Relaxed structures: amorphous Ta52Hf48 oxide

A learned potential made each cell by melting and quenching, and DFT then relaxed it at 0 K.

A cell of the glass, with its volume free (Hf15O70Ta16), relaxed in r2SCAN+rVV10:
101
Lattice="10.9674 0 0 0 10.9674 0 0 0 10.9674" pbc="T T T"
O 3.858 3.875 0.022
O 5.941 8.099 0.003
O 0.673 0.614 0.21
O 9.965 8.672 0.174
Ta 1.69 4.25 0.44
Hf 9.254 4.397 0.626
O 8.238 6.32 0.629
Hf 2.073 10.073 0.654
O 3.085 8.285 0.98
O 5.469 5.789 1.076
O 0.144 3.558 1.432
O 6.22 10.576 1.413
O 9.144 0.044 1.51
O 3.181 0.401 1.496
Hf 10.542 1.611 1.533
O 5.937 2.812 1.534
O 2.943 5.791 1.55
Ta 7.179 1.466 1.56
Ta 6.84 7.041 1.551
O 8.704 2.542 1.774
O 2.591 3.248 1.983
Ta 9.673 9.264 1.982
Hf 4.414 4.238 2.095
O 0.671 9.566 2.112
O 7.791 8.751 2.155
O 5.342 8.229 2.442
O 9.051 4.842 2.49
O 0.887 1.199 3.024
Hf 3.539 7.579 3.001
Hf 3.003 1.547 3.081
O 7.099 0.792 3.344
O 7.223 6.461 3.497
O 9.876 7.838 3.496
Hf 6.268 9.762 3.512
O 4.483 2.833 3.591
O 4.606 5.762 3.577
O 4.633 0.242 3.72
O 2.637 9.307 3.818
O 9.856 10.221 3.863
Hf 9.507 5.883 3.97
Hf 0.945 10.392 4.082
O 0.389 5.284 4.18
Hf 5.953 1.91 4.749
O 2.54 6.849 4.744
O 6.407 4.003 4.834
O 4.917 8.491 4.753
Ta 6.023 5.755 4.907
O 2.426 0.677 5.02
O 7.694 9.293 5.056
Ta 9.588 8.827 5.338
O 2.421 3.315 5.412
Hf 3.923 10.146 5.387
O 7.888 1.794 5.544
O 10.74 2.691 5.534
O 8.912 4.627 5.491
O 5.938 10.835 5.62
Hf 0.841 4.4 5.799
O 0.332 9.467 5.774
O 9.676 6.972 5.926
O 4.808 2.142 6.287
O 4.643 5.901 6.304
Ta 9.096 2.854 6.358
O 7.124 6.465 6.418
Ta 3.115 6.919 6.448
Ta 2.954 2.029 6.715
O 3.015 8.799 6.763
Ta 7.084 10.083 7.019
Ta 8.64 5.747 7.238
O 1.794 5.809 7.195
O 8.92 9.208 7.213
O 3.587 0.146 7.258
O 10.522 4.775 7.494
O 1.354 1.678 7.666
O 7.997 3.951 7.747
O 5.631 9.221 7.746
O 7.326 0.636 7.99
O 9.534 1.984 8.046
O 3.319 3.415 8.046
Ta 3.666 9.635 8.547
O 9.225 6.745 8.725
O 0.462 7.968 8.813
Hf 0.499 6.022 8.898
O 5.99 2.64 9.017
O 10.423 10.546 9.04
O 3.591 7.816 9.058
Ta 9.762 8.868 9.199
Hf 0.257 1.427 9.306
Ta 7.93 2.321 9.29
Ta 4.635 3.863 9.28
O 5.073 5.632 9.276
O 7.872 9.352 9.552
O 2.242 10.206 9.605
O 4.835 10.502 9.857
O 2.241 5.705 10.015
O 1.47 2.981 10.113
O 9.737 2.326 10.447
O 7.734 3.824 10.396
O 7.345 0.935 10.595
Ta 6.405 9.913 10.609
O 10.892 5.266 10.682
Hf 3.922 6.695 10.741
